Relaxed structures: Pm-3m SrTiO3(100) on Fm-3m NaCl(100)

1 cell of SrTiO3(100) on 1 of NaCl(100), with [001] along [011]; the film is strained by +0.6% and +0.6% in the plane and −0.1% along its normal. The learned potential PET-MAD placed the film on the substrate, for up to three pairs of terminations. DFT then relaxed up to 6 Å on each side of the interface, with the rest of the substrate held and the rest of the film rigid, and the same atoms of each slab alone.

The interface (7 Cl, 7 Na, 15 O, 5 Sr and 5 Ti atoms), relaxed in r2SCAN+rVV10:
39
Lattice="3.9255 0 0 0 3.9255 0 0 0 50.4" pbc="T T F"
Cl 1.966 1.96 6.922
Na 0.003 3.925 7.028
Na 1.974 1.968 9.735
Cl 0.003 3.925 9.767
Na 0 0 12.534
Cl 1.963 1.963 12.534
Cl 0 0 15.309
Na 1.963 1.963 15.309
Na 0 0 18.085
Cl 1.963 1.963 18.085
Na 1.963 1.963 20.807
Cl 0.001 0 20.903
Cl 1.978 1.951 23.535
Na 3.914 0.015 24.089
O 0.034 1.949 26.02
O 1.984 3.897 26.019
Ti 1.886 2.047 26.052
Sr 3.886 0.046 27.888
O 1.984 1.948 27.933
O 0.012 1.96 29.879
Ti 1.926 2.006 29.886
O 1.972 3.92 29.879
Sr 3.922 0.009 31.815
O 1.96 1.971 31.815
O 1.96 0.009 33.763
Ti 1.96 1.971 33.763
O 3.922 1.971 33.763
Sr 3.922 0.009 35.712
O 1.96 1.971 35.712
O 1.96 0.009 37.66
Ti 1.96 1.971 37.66
O 3.922 1.971 37.66
Sr 0.003 0.01 39.543
O 1.957 1.969 39.588
O 1.961 0.006 41.548
O 3.92 1.971 41.547
Ti 1.973 1.978 41.594
Sr 0.012 0.015 43.267
O 1.953 1.967 43.486

The strained slab of Pm-3m SrTiO3(100) alone (15 O, 5 Sr and 5 Ti atoms), relaxed in r2SCAN+rVV10:
25
Lattice="3.9255 0 0 0 3.9255 0 0 0 30.72" pbc="T T F"
O 0.048 1.934 6.631
O 1.996 3.881 6.631
Ti 1.897 2.035 6.707
Sr 3.894 0.036 8.433
O 1.981 1.949 8.542
O 0.015 1.956 10.495
Ti 1.918 2.011 10.505
O 1.975 3.916 10.495
Sr 3.922 0.008 12.426
O 1.959 1.971 12.426
O 1.959 0.008 14.375
Ti 1.959 1.971 14.375
O 3.922 1.971 14.375
Sr 3.922 0.008 16.323
O 1.959 1.971 16.323
O 1.959 0.008 18.271
Ti 1.959 1.971 18.271
O 3.922 1.971 18.271
Sr 0.002 0.009 20.154
O 1.956 1.969 20.199
O 1.96 0.006 22.16
Ti 1.972 1.977 22.206
O 3.919 1.97 22.158
Sr 0.011 0.015 23.878
O 1.952 1.966 24.098

The interface (7 Cl, 7 Na, 15 O, 5 Sr and 5 Ti atoms), relaxed in r2SCAN+rVV10:
39
Lattice="3.9255 0 0 0 3.9255 0 0 0 50.4" pbc="T T F"
Cl 1.966 1.96 6.815
Na 0.003 3.925 6.921
Na 1.974 1.968 9.628
Cl 0.003 3.925 9.66
Na 0 0 12.427
Cl 1.963 1.963 12.427
Cl 0 0 15.202
Na 1.963 1.963 15.202
Na 0 0 17.978
Cl 1.963 1.963 17.978
Na 1.957 1.959 20.727
Cl 3.92 3.922 20.793
Cl 1.951 1.955 23.471
Na 3.914 3.918 23.713
O 3.911 3.915 26.112
Sr 1.95 1.956 26.359
Ti 3.912 3.919 28.028
O 3.912 1.953 28.077
O 1.949 3.916 28.077
O 3.911 3.916 30.021
Sr 1.949 1.954 30.064
O 3.912 1.953 31.954
O 1.949 3.916 31.954
Ti 3.912 3.916 31.954
Sr 1.949 1.953 33.902
O 3.912 3.916 33.902
O 3.912 1.953 35.85
O 1.949 3.916 35.85
Ti 3.912 3.916 35.85
Sr 1.949 1.953 37.798
O 3.912 3.916 37.798
O 0.019 1.956 39.729
O 1.981 3.918 39.732
Ti 3.85 3.909 39.714
O 0.012 3.907 41.676
Sr 1.907 1.974 41.78
Ti 3.843 0.055 43.511
O 0.026 1.907 43.602
O 2.003 3.882 43.596

The strained slab of Pm-3m SrTiO3(100) alone (15 O, 5 Sr and 5 Ti atoms), relaxed in r2SCAN+rVV10:
25
Lattice="3.9255 0 0 0 3.9255 0 0 0 30.72" pbc="T T F"
O 3.905 3.912 6.618
Sr 1.939 1.95 6.84
Ti 3.901 3.913 8.515
O 3.904 1.95 8.56
O 1.942 3.912 8.56
O 3.904 3.913 10.514
Sr 1.941 1.95 10.564
O 3.904 1.95 12.449
O 1.941 3.913 12.449
Ti 3.904 3.913 12.449
Sr 1.941 1.95 14.397
O 3.904 3.913 14.397
O 3.904 1.95 16.345
O 1.941 3.913 16.345
Ti 3.904 3.913 16.345
Sr 1.941 1.95 18.294
O 3.904 3.913 18.294
O 0.011 1.953 20.224
O 1.973 3.915 20.227
Ti 3.842 3.905 20.21
O 0.005 3.904 22.171
Sr 1.9 1.97 22.275
Ti 3.835 0.052 24.006
O 0.018 1.903 24.097
O 1.996 3.878 24.091
